Relaxed point defects in Sr2HfTiO6 (Pc)

Each is one defect in a periodic cell, named by the atoms that it adds and removes. Nearby atoms may have rearranged, and its site needn't be the most stable one. Unless it was free, the lattice is the bulk crystal's, which may come from another functional.

One O vacancy (Hf8O47Sr16Ti8, charge +2), loosely relaxed in r2SCAN:
79
Lattice="8.001 -5.6625 5.6662 8.001 5.6625 5.6662 -0.0202 0 11.3331" pbc="T T T"
O 1.962 0.05 1.414
Ti 1.9 1.308 2.695
Sr 3.813 -1.488 2.851
O 3.764 1.595 3.081
O 1.927 0.023 4.321
O 5.858 0.286 4.597
O 3.815 -1.5 5.742
Hf 5.897 -1.421 5.721
Sr 7.958 1.408 5.663
O 7.958 -1.327 5.764
Sr 3.868 1.337 5.783
O 7.956 4.37 5.761
O 5.982 -3.146 6.831
O 5.969 2.535 6.848
O 1.933 0.048 7.148
O 9.95 0.076 7.092
O 9.81 2.86 7.198
O 9.838 -2.781 7.332
O 5.79 -0.279 7.425
Ti 9.881 1.41 8.425
Sr 3.781 -1.408 8.526
Sr 7.923 -1.378 8.497
Sr 11.828 -1.389 8.514
Sr 7.941 4.194 8.49
O 7.955 1.325 8.603
Hf 5.892 1.418 8.563
O 3.809 1.528 8.59
O 11.807 1.514 8.578
O 8.004 -4.207 8.753
O 5.833 -2.51 9.638
O 5.946 3.134 9.677
O 9.94 -0.172 9.916
O 1.924 -0.075 9.949
O 9.825 2.829 10.043
O 5.843 0.298 10.281
O 13.771 0.285 10.266
O 11.76 -1.708 11.235
O 7.994 -1.524 11.267
Sr 3.791 1.448 11.287
Sr 7.947 1.491 11.342
Ti 9.878 4.27 11.276
Sr 7.9 -4.316 11.425
O 3.787 -1.523 11.393
Hf 5.883 -1.431 11.369
Hf 13.871 -1.432 11.364
Sr 11.808 1.517 11.364
O 7.938 4.321 11.433
Ti 9.906 -1.238 11.476
O 5.895 -3.146 12.498
O 5.864 2.513 12.499
O 9.975 0.041 12.727
O 9.813 -2.833 12.788
O 9.811 2.854 12.876
O 5.796 -0.313 13.095
O 13.813 -0.299 13.092
Ti 9.881 -4.227 14.102
Sr 7.941 -1.399 14.234
O 7.945 1.261 14.169
Hf 5.861 1.414 14.218
Hf 13.891 1.424 14.223
Ti 9.865 1.533 14.202
O 11.799 1.481 14.208
Sr 7.98 4.305 14.161
O 7.931 -4.325 14.253
Sr 11.823 -1.392 14.286
O 5.924 -2.535 15.341
O 6.057 3.117 15.332
O 9.919 -0.07 15.6
O 9.8 -2.865 15.718
O 9.778 2.774 15.673
O 13.792 0.289 15.931
Sr 7.938 -4.248 16.934
Ti 9.864 4.259 16.94
Ti 9.868 -1.385 16.952
Sr 11.782 1.441 17.023
O 11.797 -1.513 17.055
Hf 13.868 -1.418 17.061
O 13.832 -0.294 18.767
Hf 13.857 1.414 19.888

One Hf vacancy (Hf7O48Sr16Ti8, charge -4), loosely relaxed in r2SCAN:
79
Lattice="8.001 -5.6625 5.6662 8.001 5.6625 5.6662 -0.0202 0 11.3331" pbc="T T T"
O 2.082 -0.066 1.534
O 3.644 1.649 2.975
Sr 3.976 -1.21 3.05
O 2.052 -0.022 4.373
O 5.694 0.124 4.626
Sr 3.904 1.463 5.509
O 3.834 -1.674 5.774
Hf 5.91 -1.427 5.771
O 7.976 -1.134 5.814
O 7.955 4.531 5.845
O 6.1 -3.208 6.827
O 6.058 2.53 6.865
O 9.643 -2.903 7.109
O 9.726 2.753 7.112
O 2.012 0.004 7.159
O 10.103 -0.038 7.259
O 5.776 -0.339 7.503
Ti 9.863 -4.267 8.434
Ti 9.892 1.437 8.426
Sr 8.05 -1.344 8.478
O 3.799 1.6 8.482
Sr 8.016 4.204 8.458
Sr 11.919 -1.566 8.617
Sr 3.717 -1.382 8.57
Hf 5.868 1.414 8.56
O 11.834 1.723 8.581
O 7.929 -4.593 8.662
O 7.956 1.237 8.67
O 6.183 -2.533 9.64
O 5.973 3.175 9.613
O 9.66 -2.781 9.999
O 2.019 0.045 10.043
O 10.048 -0.014 10.032
O 9.74 2.852 10.009
O 5.744 0.299 10.261
O 13.681 0.306 10.28
O 3.805 -1.692 11.246
Sr 7.98 -4.262 11.276
Ti 9.873 -1.399 11.293
Ti 9.87 4.245 11.294
O 11.801 -1.657 11.417
Hf 5.871 -1.438 11.366
Hf 13.888 -1.386 11.412
Sr 7.912 1.395 11.434
Sr 11.755 1.449 11.393
O 7.94 4.509 11.361
O 7.953 -1.162 11.476
Sr 4.127 1.357 11.846
O 6.053 -3.152 12.505
O 6.131 2.674 12.453
O 9.675 -2.856 12.832
O 10.113 0.009 12.839
O 9.754 2.828 12.789
O 5.664 -0.359 12.978
O 13.651 -0.317 13.177
Sr 7.737 3.96 14.027
Ti 9.852 -4.264 14.084
Sr 7.783 -1.213 14.117
Ti 9.881 1.425 14.123
Sr 11.706 -1.496 14.214
O 8.095 1.22 14.188
Hf 13.886 1.412 14.232
O 7.925 -4.559 14.253
O 11.851 1.745 14.257
O 6.116 -2.593 15.391
O 6.005 3.166 15.488
O 9.647 -2.734 15.594
O 9.669 2.913 15.627
O 10.076 0.015 15.705
O 13.672 0.371 15.985
Sr 7.678 1.465 16.612
Sr 7.994 -4.241 16.886
Ti 9.859 -1.437 16.934
Ti 9.869 4.297 16.932
Hf 13.841 -1.408 17.013
O 11.785 -1.694 17.056
Sr 11.704 1.439 17.088
O 13.659 -0.278 18.757
Hf 13.868 1.407 19.88

One Hf vacancy (Hf7O48Sr16Ti8, charge -3, atomic moments summing to 0.9 μB), loosely relaxed in r2SCAN:
79
Lattice="8.001 -5.6625 5.6662 8.001 5.6625 5.6662 -0.0202 0 11.3331" pbc="T T T"
O 2.062 -0.064 1.537
Sr 3.933 -1.238 3.035
O 3.643 1.644 2.973
O 2.037 -0.024 4.377
O 5.709 0.14 4.603
Sr 3.877 1.462 5.527
O 3.842 -1.656 5.757
Hf 5.912 -1.436 5.764
O 7.972 -1.136 5.8
O 7.949 4.514 5.827
O 6.096 -3.188 6.83
O 6.048 2.53 6.862
O 9.647 -2.901 7.109
O 9.732 2.754 7.111
O 2.005 0.001 7.163
O 10.096 -0.037 7.253
O 5.772 -0.331 7.483
Ti 9.861 -4.259 8.441
Ti 9.89 1.435 8.425
Sr 8.053 -1.34 8.47
O 3.802 1.593 8.487
Sr 8.02 4.203 8.461
Sr 11.9 -1.557 8.606
Sr 3.715 -1.384 8.568
Hf 5.871 1.414 8.556
O 11.834 1.709 8.579
O 7.919 -4.582 8.666
O 7.955 1.239 8.667
O 5.978 3.164 9.634
O 6.175 -2.532 9.653
O 9.656 -2.781 10.001
O 10.042 -0.017 10.029
O 9.747 2.853 10.007
O 2.022 0.046 10.051
O 5.747 0.3 10.262
O 13.685 0.296 10.274
Sr 7.991 -4.262 11.29
O 3.814 -1.669 11.278
Ti 9.874 -1.399 11.293
Ti 9.871 4.243 11.298
O 11.803 -1.661 11.407
Hf 5.882 -1.434 11.361
Hf 13.882 -1.395 11.412
Sr 7.936 1.391 11.416
Sr 11.742 1.449 11.383
O 7.93 4.487 11.374
O 7.95 -1.158 11.486
Sr 4.064 1.353 11.797
O 6.05 -3.135 12.513
O 6.109 2.649 12.465
O 9.686 -2.858 12.831
O 10.115 0.006 12.837
O 9.761 2.83 12.789
O 5.65 -0.336 12.996
O 13.659 -0.317 13.161
Sr 7.777 3.996 14.041
Ti 9.854 -4.262 14.088
Sr 7.817 -1.232 14.124
Ti 9.885 1.42 14.119
Sr 11.705 -1.494 14.22
O 8.097 1.226 14.194
Hf 13.883 1.411 14.23
O 7.927 -4.549 14.257
O 11.857 1.739 14.261
O 6.106 -2.591 15.389
O 6.019 3.153 15.466
O 9.656 -2.735 15.597
O 9.69 2.915 15.632
O 10.07 0.016 15.705
O 13.668 0.348 15.977
Sr 7.723 1.475 16.651
Sr 8.006 -4.25 16.887
Ti 9.861 -1.435 16.937
Ti 9.868 4.298 16.938
Hf 13.841 -1.398 17.02
O 11.79 -1.693 17.065
Sr 11.697 1.448 17.085
O 13.67 -0.279 18.754
Hf 13.87 1.405 19.88

One Ti vacancy (Hf8O48Sr16Ti7, charge -4), loosely relaxed in r2SCAN:
79
Lattice="8.001 -5.6625 5.6662 8.001 5.6625 5.6662 -0.0202 0 11.3331" pbc="T T T"
O 3.967 1.715 2.868
Sr 3.71 -1.312 2.966
O 2.022 -0.137 4.466
O 5.652 0.291 4.615
Sr 3.6 1.482 5.473
Hf 5.876 -1.408 5.718
O 3.825 -1.688 5.832
O 7.938 4.472 5.79
Sr 8.133 -4.308 5.905
O 6.103 -3.116 6.817
O 6.045 2.545 6.867
O 9.732 -2.672 6.974
O 9.69 2.756 7.136
O 2.004 -0.023 7.224
O 10.025 0.024 7.168
O 5.808 -0.323 7.464
O 7.801 -4.54 8.528
Sr 11.628 -1.555 8.543
Sr 8.048 -1.529 8.454
Ti 9.875 1.416 8.481
O 3.815 1.624 8.528
O 11.819 1.681 8.498
Sr 8.119 4.384 8.512
Sr 3.783 -1.385 8.604
O 7.946 1.142 8.642
Hf 5.876 1.413 8.561
O 6.095 -2.531 9.678
O 6.107 3.134 9.672
O 2.029 -0.018 9.991
O 10.065 0.056 10.022
O 9.733 2.83 9.993
O 9.672 -2.65 10.078
O 5.635 0.296 10.284
O 13.718 0.283 10.255
Sr 8.059 -4.256 11.063
O 3.83 -1.765 11.296
O 11.832 -1.657 11.324
Ti 9.871 -1.356 11.319
Sr 7.987 1.427 11.31
Hf 5.875 -1.424 11.387
Hf 13.883 -1.42 11.385
Ti 9.875 4.217 11.363
O 7.92 -1.089 11.482
Sr 11.788 1.407 11.456
O 7.917 4.498 11.464
Sr 3.701 1.427 11.664
O 6.122 -3.139 12.502
O 6.098 2.544 12.51
O 2.085 -0.202 12.701
O 9.716 -2.869 12.82
O 9.634 2.78 12.813
O 10.093 -0.014 12.851
O 5.653 -0.312 13.094
O 13.586 -0.269 13.054
Ti 9.871 -4.245 14.132
Sr 7.956 -1.46 14.134
Hf 5.871 1.415 14.224
Ti 9.872 1.414 14.216
Hf 13.875 1.412 14.202
O 11.795 1.747 14.155
Sr 8.004 4.288 14.163
O 7.929 -4.459 14.317
Sr 11.746 -1.457 14.255
O 7.952 1.069 14.253
O 5.93 -2.504 15.315
O 6.182 3.081 15.394
O 9.729 -2.788 15.586
O 10.112 0.063 15.637
O 9.656 2.804 15.593
O 13.66 0.289 15.925
O 7.912 -1.126 16.944
O 11.832 -1.651 16.992
Ti 9.848 -1.463 16.971
Sr 7.951 1.44 16.956
Ti 9.892 4.282 17.018
Hf 13.876 -1.413 17.053
Sr 11.749 1.389 17.109
O 13.641 -0.3 18.775
Hf 13.872 1.413 19.894

One Ti vacancy (Hf8O48Sr16Ti7, charge -3, atomic moments summing to 0.9 μB), loosely relaxed in r2SCAN:
79
Lattice="8.001 -5.6625 5.6662 8.001 5.6625 5.6662 -0.0202 0 11.3331" pbc="T T T"
O 3.954 1.712 2.872
Sr 3.711 -1.333 2.966
O 2.014 -0.124 4.458
O 5.647 0.29 4.607
Sr 3.613 1.485 5.522
O 7.936 -1.136 5.621
Hf 5.878 -1.407 5.717
Sr 8.121 -4.308 5.846
O 3.821 -1.671 5.825
O 7.939 4.455 5.783
O 6.104 -3.118 6.826
O 6.033 2.544 6.864
O 9.738 -2.693 6.975
O 9.7 2.752 7.134
O 1.994 -0.018 7.217
O 10.023 0.016 7.17
O 5.81 -0.321 7.458
O 7.823 -4.539 8.519
Sr 8.052 -1.508 8.45
Ti 9.876 1.415 8.481
O 3.813 1.613 8.523
O 11.817 1.666 8.511
Sr 8.108 4.34 8.503
Sr 11.642 -1.517 8.557
Sr 3.783 -1.36 8.606
O 7.945 1.157 8.632
Hf 5.874 1.412 8.559
O 6.113 -2.54 9.681
O 6.104 3.128 9.678
O 2.018 -0.02 9.988
O 10.05 0.056 10.023
O 9.733 2.836 9.993
O 9.671 -2.658 10.078
O 5.643 0.29 10.277
O 13.731 0.283 10.258
Sr 8.05 -4.245 11.115
O 3.83 -1.766 11.284
O 11.829 -1.64 11.333
Ti 9.864 -1.359 11.319
Sr 7.983 1.429 11.294
Hf 5.874 -1.423 11.386
Hf 13.883 -1.422 11.384
Sr 11.785 1.413 11.432
Ti 9.87 4.224 11.361
O 7.92 -1.09 11.494
O 7.918 4.487 11.47
Sr 3.698 1.421 11.617
O 6.114 -3.132 12.509
O 6.077 2.541 12.518
O 2.085 -0.198 12.701
O 9.719 -2.868 12.82
O 9.654 2.777 12.818
O 10.09 -0.005 12.86
O 5.639 -0.301 13.091
O 13.619 -0.265 13.066
Ti 9.871 -4.245 14.134
Sr 7.954 -1.476 14.14
O 11.817 1.745 14.145
Hf 5.886 1.405 14.224
Ti 9.871 1.41 14.215
Hf 13.862 1.423 14.207
Sr 8.003 4.293 14.17
O 7.929 -4.448 14.315
Sr 11.748 -1.47 14.252
O 7.937 1.075 14.264
O 5.93 -2.508 15.322
O 6.15 3.082 15.381
O 9.736 -2.787 15.587
O 10.101 0.061 15.627
O 9.665 2.792 15.584
O 13.68 0.295 15.919
O 11.83 -1.636 16.988
Ti 9.853 -1.468 16.98
Sr 7.953 1.437 16.974
Ti 9.896 4.282 17.022
Hf 13.875 -1.413 17.052
Sr 11.752 1.387 17.126
O 13.648 -0.296 18.77
Hf 13.868 1.414 19.895

One interstitial O atom (Hf8O49Sr16Ti8, charge -2), loosely relaxed in r2SCAN:
81
Lattice="8.001 -5.6625 5.6662 8.001 5.6625 5.6662 -0.0202 0 11.3331" pbc="T T T"
O 1.847 0.095 1.416
Sr 3.848 -1.334 2.907
O 3.787 1.244 3.101
O 1.914 -0.123 4.233
O 5.899 0.296 4.559
Sr 3.873 1.403 5.643
Sr 7.965 -4.236 5.726
O 3.837 -1.459 5.718
Hf 5.905 -1.375 5.701
Sr 7.994 1.373 5.663
O 7.963 -1.362 5.813
O 5.915 -3.13 6.861
O 6.011 2.529 6.858
O 1.963 0.105 7.1
O 9.947 0.096 7.113
O 9.899 -2.773 7.261
O 9.742 2.904 7.266
O 5.813 -0.292 7.448
Ti 9.902 1.462 8.449
Ti 9.953 -4.249 8.476
Sr 3.789 -1.47 8.477
Sr 7.984 -1.454 8.497
Sr 11.76 -1.392 8.541
O 11.83 1.543 8.539
O 7.957 1.253 8.631
Hf 5.893 1.415 8.569
O 3.817 1.564 8.556
Sr 7.968 4.303 8.634
O 7.962 -4.22 8.654
O 5.82 -2.532 9.69
O 5.976 3.078 9.765
O 1.999 -0.158 9.906
O 10.006 -0.093 9.973
O 9.925 -2.892 10.101
O 9.829 2.753 10.086
O 5.769 0.269 10.26
O 13.762 0.332 10.324
Sr 3.634 1.286 11.237
Sr 8.093 1.253 11.229
Sr 7.982 -4.277 11.324
O 7.946 -1.375 11.305
Ti 9.916 -1.437 11.314
Ti 9.845 4.272 11.294
O 8.003 4.525 11.331
Hf 5.878 -1.415 11.402
Hf 13.903 -1.41 11.399
Sr 11.766 1.476 11.414
O 3.812 -1.466 11.575
O 11.831 -1.505 11.561
Hf 5.896 4.044 11.58
O 5.994 -3.132 12.526
O 4.744 2.702 12.688
O 7.041 2.709 12.681
O 9.851 0.069 12.776
O 9.736 -2.768 12.932
O 9.908 2.882 12.934
O 13.954 -0.317 13.132
O 5.939 -0.212 13.064
Hf 5.891 1.614 14.018
Ti 9.877 -4.211 14.109
Sr 7.951 -1.319 14.231
Ti 9.836 1.403 14.162
O 11.831 1.359 14.24
Sr 8.045 4.269 14.207
O 7.949 -4.386 14.34
Sr 11.833 -1.376 14.268
Hf 13.896 1.384 14.273
O 7.997 1.324 14.477
O 5.945 -2.514 15.334
O 5.822 3.155 15.362
O 9.852 -0.124 15.574
O 9.825 -2.921 15.768
O 9.951 2.734 15.794
O 13.899 0.241 15.951
O 11.788 -1.232 16.893
Ti 9.928 -1.409 16.962
Sr 11.868 1.35 17.025
Ti 9.882 4.214 16.974
O 7.94 4.317 16.955
O 13.817 -0.284 18.804
Hf 13.888 1.415 19.911

One interstitial O atom (Hf8O49Sr16Ti8, charge -1, atomic moments summing to 0.9 μB), loosely relaxed in r2SCAN:
81
Lattice="8.001 -5.6625 5.6662 8.001 5.6625 5.6662 -0.0202 0 11.3331" pbc="T T T"
O 1.857 0.095 1.423
Sr 3.828 -1.363 2.899
O 3.806 1.254 3.087
O 1.91 -0.12 4.237
O 5.896 0.305 4.591
O 7.961 4.308 5.641
Sr 7.975 -4.246 5.71
O 3.827 -1.477 5.736
Hf 5.903 -1.392 5.717
Sr 3.853 1.403 5.671
Sr 8.012 1.372 5.691
O 7.969 -1.381 5.826
O 5.911 -3.142 6.848
O 6.001 2.523 6.857
O 1.958 0.104 7.099
O 9.953 0.092 7.114
O 9.968 -2.775 7.254
O 9.764 2.895 7.261
O 5.817 -0.304 7.458
Ti 9.952 -4.248 8.472
Sr 3.769 -1.463 8.48
Sr 8.004 -1.445 8.507
Ti 9.906 1.449 8.453
O 7.969 -4.198 8.63
Sr 11.788 -1.379 8.551
O 7.96 1.259 8.625
Hf 5.895 1.411 8.567
O 11.83 1.54 8.552
O 3.818 1.551 8.565
Sr 7.987 4.298 8.595
O 5.818 -2.524 9.679
O 5.981 3.096 9.743
O 1.984 -0.145 9.912
O 10.004 -0.092 9.968
O 9.934 -2.894 10.1
O 9.821 2.759 10.086
O 5.785 0.29 10.281
O 13.777 0.323 10.315
Sr 3.641 1.283 11.232
Sr 8.084 1.251 11.222
Sr 7.996 -4.259 11.321
O 7.948 -1.379 11.307
Ti 9.916 -1.438 11.309
Ti 9.85 4.268 11.29
O 7.987 4.51 11.349
Hf 5.881 -1.417 11.396
Hf 13.901 -1.411 11.41
Sr 11.76 1.457 11.397
Hf 5.897 4.168 11.484
O 3.811 -1.456 11.557
O 11.827 -1.489 11.561
O 5.984 -3.133 12.519
O 4.907 2.686 12.663
O 6.884 2.689 12.685
O 9.836 0.07 12.781
O 9.755 -2.775 12.924
O 9.838 2.878 12.93
O 13.947 -0.317 13.142
O 5.936 -0.24 13.084
Ti 9.878 -4.221 14.111
Sr 7.969 -1.352 14.223
Sr 11.815 -1.38 14.248
Ti 9.836 1.402 14.158
O 11.821 1.383 14.218
Hf 5.892 1.508 14.151
Sr 8.011 4.281 14.222
O 7.949 -4.372 14.331
Hf 13.896 1.4 14.255
O 7.977 1.325 14.48
O 5.942 -2.506 15.335
O 5.812 3.154 15.366
O 9.857 -0.113 15.582
O 9.833 -2.912 15.765
O 9.941 2.742 15.785
O 13.896 0.271 15.958
O 11.803 -1.247 16.901
Ti 9.924 -1.409 16.96
Sr 11.844 1.377 17.019
Ti 9.882 4.214 16.968
O 13.818 -0.282 18.804
Hf 13.888 1.425 19.909

One interstitial Sr atom (Hf8O48Sr17Ti8, charge +2), loosely relaxed in r2SCAN:
81
Lattice="8.001 -5.6625 5.6662 8.001 5.6625 5.6662 -0.0202 0 11.3331" pbc="T T T"
O 1.878 0.056 1.462
Sr 3.817 -1.388 2.828
O 3.803 1.597 2.765
O 2.087 0.078 4.33
O 5.634 0.282 4.631
Ti 1.947 -1.242 5.589
Sr 8.003 -4.23 5.691
Hf 5.863 -1.442 5.739
O 7.932 -1.346 5.657
Sr 7.939 1.397 5.714
Sr 3.733 1.499 5.684
O 7.941 4.138 5.845
O 3.78 -1.558 5.914
O 5.956 -3.161 6.836
O 5.672 2.542 6.858
O 9.695 -2.791 7.218
O 1.879 -0.051 7.174
O 9.889 -0.003 7.218
O 5.896 -0.332 7.458
O 7.949 1.589 8.306
Sr 8.038 4.443 8.347
Ti 9.87 -4.166 8.447
Ti 9.943 1.495 8.357
Sr 3.755 -1.44 8.514
Hf 5.817 1.38 8.498
Sr 11.752 -1.383 8.567
Sr 7.951 -1.334 8.612
O 7.938 -4.354 8.687
O 3.806 1.226 8.744
O 11.78 1.249 8.734
O 5.872 -2.539 9.664
O 5.832 3.103 9.71
O 9.978 3.017 9.837
O 9.866 -2.791 10.004
O 1.679 -0.063 9.951
O 9.561 0.061 10.248
O 6.207 0.275 10.278
O 13.957 0.32 10.317
Sr 7.921 2.276 10.53
O 3.783 -1.271 11.23
O 11.785 -1.326 11.307
O 7.955 4.515 11.252
Sr 7.926 -4.247 11.381
Hf 5.8 -1.504 11.374
Ti 9.895 -1.462 11.35
Hf 13.873 -1.39 11.396
Sr 3.867 1.411 11.379
Sr 11.686 1.427 11.374
O 7.897 -1.727 11.64
Sr 7.85 0.509 12.296
O 5.599 -3.146 12.541
O 6.213 2.531 12.533
O 9.577 2.56 12.76
O 10.041 -2.943 12.868
O 5.764 -0.282 13.097
O 13.859 -0.321 13.136
O 9.932 -0.208 13.063
Sr 7.943 4.155 14.109
Ti 9.878 -4.288 14.16
O 7.918 -4.164 14.173
Sr 11.799 -1.447 14.221
Ti 9.903 1.4 14.231
Hf 13.875 1.412 14.207
O 11.788 1.521 14.17
Hf 5.803 1.438 14.315
Sr 8.041 -1.629 14.428
O 7.896 1.204 14.546
O 5.826 -2.525 15.341
O 5.852 3.153 15.355
O 9.857 2.827 15.635
O 9.881 -2.875 15.727
O 10.031 -0.05 15.769
O 13.685 0.298 15.948
Ti 9.847 4.284 16.914
Ti 9.878 -1.425 17.03
Sr 11.716 1.431 16.974
Hf 13.818 -1.352 17.097
O 11.809 -1.58 17.265
O 10.07 2.822 18.42
O 13.883 -0.314 18.816
Hf 13.843 1.401 19.923

One interstitial Hf atom (Hf9O48Sr16Ti8, charge +4), loosely relaxed in r2SCAN:
81
Lattice="8.001 -5.6625 5.6662 8.001 5.6625 5.6662 -0.0202 0 11.3331" pbc="T T T"
Sr 3.792 -1.379 2.832
O 3.79 1.773 3.085
O 1.843 -0.174 4.158
O 5.83 0.255 4.504
Sr 7.821 1.446 5.602
Hf 5.859 -1.453 5.676
Sr 3.808 1.405 5.724
O 3.777 -1.327 5.785
O 8.005 4.413 5.861
O 5.774 -3.127 6.849
O 5.933 2.527 6.811
O 9.661 0.311 6.945
O 1.667 0.091 6.98
O 6.05 -0.263 7.309
O 9.897 3.066 7.282
O 9.836 -2.31 7.682
Ti 1.845 1.286 8.345
Sr 3.915 -1.588 8.373
O 3.825 1.195 8.375
Ti 9.883 1.565 8.415
O 7.933 -4.39 8.454
Hf 5.947 1.41 8.465
O 11.796 1.361 8.453
O 7.97 1.58 8.641
Sr 7.868 4.211 8.577
Sr 7.902 -1.309 8.676
Ti 9.739 -4.286 8.835
Sr 11.928 -1.101 8.882
O 5.997 -2.666 9.718
O 5.663 3.012 9.727
O 1.89 -0.21 9.815
O 9.851 -0.157 9.995
O 6.099 0.077 10.075
O 9.986 2.733 10.066
O 9.696 -3.07 10.294
O 13.735 0.264 10.253
Sr 3.955 0.737 10.693
O 3.809 -1.587 11.27
Sr 7.999 1.321 11.303
O 7.893 4.019 11.347
Ti 9.869 4.112 11.333
Sr 7.808 -4.332 11.419
O 11.816 -1.56 11.39
Hf 5.943 -1.529 11.41
Ti 9.879 -1.445 11.377
Hf 13.929 -1.402 11.409
Sr 11.775 1.401 11.369
O 7.957 -1.44 11.578
O 5.389 2.446 12.43
O 5.88 -3.193 12.52
O 2.26 0.681 12.665
O 9.955 0.064 12.752
O 9.922 2.889 12.867
O 5.719 -0.25 13.002
O 9.895 -2.761 13.09
O 13.779 -0.356 13.129
O 7.903 1.404 14.038
Ti 9.867 1.355 14.087
Sr 11.76 -1.469 14.21
Sr 7.901 -1.428 14.178
Hf 5.851 1.423 14.216
Hf 13.848 1.366 14.19
Sr 8.032 4.196 14.167
O 11.775 1.461 14.297
O 7.977 -4.14 14.438
O 5.739 -2.519 15.289
O 6.085 3.125 15.351
O 9.844 -0.129 15.503
O 9.704 2.673 15.75
O 13.816 0.185 15.903
O 10.277 -2.963 16.33
O 7.924 -1.544 16.892
Ti 9.846 4.092 16.862
Ti 9.727 -1.138 17.028
Sr 11.809 1.408 17.026
Sr 8.085 -4.255 17.063
Hf 13.847 -1.436 17.068
O 11.762 -1.214 17.465
Hf 11.288 -3.164 18.161
O 14.099 -0.297 18.765
Hf 13.915 1.418 19.92

One interstitial Ti atom (Hf8O48Sr16Ti9, charge +4), loosely relaxed in r2SCAN:
81
Lattice="8.001 -5.6625 5.6662 8.001 5.6625 5.6662 -0.0202 0 11.3331" pbc="T T T"
Sr 3.806 -1.417 2.84
O 3.764 1.847 3.061
O 1.852 -0.172 4.133
O 5.793 0.256 4.479
Sr 7.806 1.424 5.595
Hf 5.855 -1.454 5.671
Sr 3.805 1.407 5.724
O 3.775 -1.328 5.781
O 8.014 4.418 5.868
O 5.926 2.523 6.813
O 5.764 -3.121 6.85
O 9.667 0.318 6.942
O 1.667 0.086 6.969
O 6.062 -0.259 7.298
O 9.9 3.069 7.277
O 9.895 -2.276 7.661
Ti 1.855 1.266 8.336
O 7.94 -4.363 8.435
Sr 3.916 -1.571 8.391
O 3.825 1.194 8.392
Ti 9.882 1.551 8.403
Hf 5.94 1.4 8.472
O 11.803 1.373 8.457
O 7.97 1.58 8.637
Sr 7.863 4.197 8.585
Sr 7.902 -1.325 8.668
Ti 9.761 -4.289 8.82
Sr 11.949 -1.109 8.862
O 5.996 -2.675 9.722
O 5.669 3.007 9.726
O 1.896 -0.204 9.821
O 9.851 -0.16 9.982
O 6.098 0.07 10.071
O 9.983 2.733 10.065
O 9.691 -3.056 10.281
O 13.747 0.259 10.253
Sr 3.967 0.804 10.77
O 3.803 -1.582 11.27
Sr 8.022 1.304 11.288
Ti 9.868 4.093 11.34
Sr 7.806 -4.341 11.407
O 11.82 -1.552 11.387
Hf 5.937 -1.526 11.406
Ti 9.883 -1.453 11.367
Hf 13.943 -1.408 11.408
Sr 11.777 1.388 11.367
O 7.878 4.005 11.356
O 7.955 -1.436 11.574
O 5.252 2.445 12.425
O 5.887 -3.192 12.522
O 9.951 0.063 12.747
O 2.292 0.788 12.67
O 9.923 2.891 12.863
O 5.705 -0.244 12.991
O 9.904 -2.769 13.088
O 13.785 -0.357 13.125
O 7.881 1.411 14.012
Ti 9.863 1.342 14.087
Sr 11.772 -1.47 14.193
Sr 7.898 -1.426 14.166
Hf 5.818 1.432 14.19
Hf 13.849 1.363 14.184
Sr 8.035 4.188 14.165
O 11.77 1.46 14.289
O 7.989 -4.138 14.439
O 5.757 -2.525 15.288
O 6.084 3.12 15.347
O 9.849 -0.141 15.493
O 9.698 2.661 15.742
O 13.799 0.169 15.9
O 10.309 -2.956 16.419
Ti 9.852 4.077 16.849
O 7.931 -1.546 16.904
Ti 9.75 -1.157 17.032
Sr 11.814 1.402 17.029
Sr 8.104 -4.256 17.059
Hf 13.816 -1.458 17.071
O 11.749 -1.223 17.496
Ti 11.243 -3.107 18.214
O 14.1 -0.305 18.762
Hf 13.927 1.41 19.918

O in place of one Sr atom (Hf8O49Sr15Ti8, charge -2), loosely relaxed in r2SCAN:
80
Lattice="8.001 -5.6625 5.6662 8.001 5.6625 5.6662 -0.0202 0 11.3331" pbc="T T T"
O 1.789 0.011 1.499
Sr 3.732 -1.408 2.847
O 3.787 1.534 2.896
O 2.018 -0.036 4.306
O 5.753 0.319 4.612
Sr 3.758 1.49 5.641
Hf 5.879 -1.39 5.729
Sr 7.982 1.394 5.689
O 3.806 -1.47 5.914
O 6.019 -3.125 6.841
O 6.026 2.541 6.865
O 1.761 0.051 7.117
O 9.687 -2.777 7.203
O 9.766 0.059 7.172
O 9.706 2.864 7.226
O 5.914 -0.28 7.473
O 3.756 1.582 8.209
Ti 9.903 -4.221 8.393
O 11.804 1.461 8.424
Sr 3.734 -1.429 8.504
Sr 11.739 -1.365 8.543
Ti 9.816 1.459 8.458
Sr 7.942 4.235 8.526
Sr 7.951 -1.382 8.576
Hf 5.786 1.456 8.576
O 7.937 -4.303 8.714
O 7.93 1.498 8.684
O 5.779 3.175 9.647
O 5.821 -2.489 9.675
O 1.985 -0.108 9.911
O 9.868 -2.825 10.035
O 9.939 -0.031 10.005
O 9.962 2.821 10.068
O 4.886 0.245 10.211
O 6.383 0.247 10.221
O 13.696 0.306 10.283
O 7.932 4.327 11.213
Sr 7.964 -4.249 11.329
Ti 9.819 -1.42 11.322
Ti 9.87 4.317 11.299
Hf 5.782 -1.4 11.422
O 7.922 -1.406 11.397
Hf 13.872 -1.406 11.395
Sr 8.129 1.5 11.411
Sr 11.764 1.465 11.409
O 3.742 -1.724 11.623
O 11.789 -1.515 11.55
O 6.006 -3.11 12.517
O 6.205 2.618 12.587
O 9.841 0.053 12.832
O 9.667 -2.817 12.867
O 9.719 2.859 12.908
O 5.847 -0.316 13.135
O 13.873 -0.292 13.126
Ti 9.88 -4.214 14.136
O 11.805 1.505 14.124
Sr 7.937 -1.408 14.193
Sr 11.728 -1.4 14.179
Hf 5.824 1.428 14.175
Ti 9.847 1.429 14.203
Hf 13.885 1.429 14.242
Sr 7.938 4.239 14.207
O 7.911 -4.306 14.421
O 7.911 1.299 14.396
O 5.768 -2.506 15.343
O 5.794 3.139 15.352
O 9.862 -2.801 15.646
O 10 -0.036 15.652
O 9.85 2.777 15.724
O 13.751 0.314 15.961
O 7.914 -1.323 16.939
O 7.908 4.36 16.945
Sr 8.034 -4.263 17.002
Ti 9.891 -1.473 16.964
Ti 9.903 4.303 16.961
Hf 13.826 -1.451 17.061
Sr 11.723 1.389 17.081
O 11.779 -1.347 17.261
O 13.919 -0.284 18.774
Hf 13.851 1.423 19.895
